Crystal record: Cs5Sr2Bi3 (I4/mmm)

This crystal was built from Cs5Sr2Sb3 (I4/mmm; itself a randomly generated crystal) by replacing Sb by Bi.

Method
PBE: plane-wave DFT (VASP), gave the structure
PET-OMat-S+D3(BJ): machine-learned potential, relaxed for itself

Computing times, on virtual CPUs of a shared server
Method | k-points | One run
PBE (VASP) | 4×4×4 | 5.1 min on 1 CPU
PET-OMat-S+D3(BJ) | n/a | under 1 s on 1 CPU
One run is the wall time to compute the 10-atom cell from scratch, at fixed geometry with those k-points, plus any analysis of its bands, orbitals and charges, which differs between methods.

Structure
Tetragonal, I4/mmm (No. 139), with a = 6.091 Å, c = 28.551 Å
Sr 4d (0, 1/2, 1/4)
Bi 4e (0, 0, 0.3091), 2a (0, 0, 0)
Cs 8g (0, 1/2, 0.0989), 2b (0, 0, 1/2)

Properties
Property | PBE | PET-OMat-S+D3(BJ)
Formation energy (eV/atom) | −0.526 | −0.517
Volume per atom (Å³) | 52.96 | 50.26
Bulk modulus (GPa) | n/a | 14

It has no band gap in PBE.

Stability
At 0 K, PBE finds no imaginary vibration at the zone centre.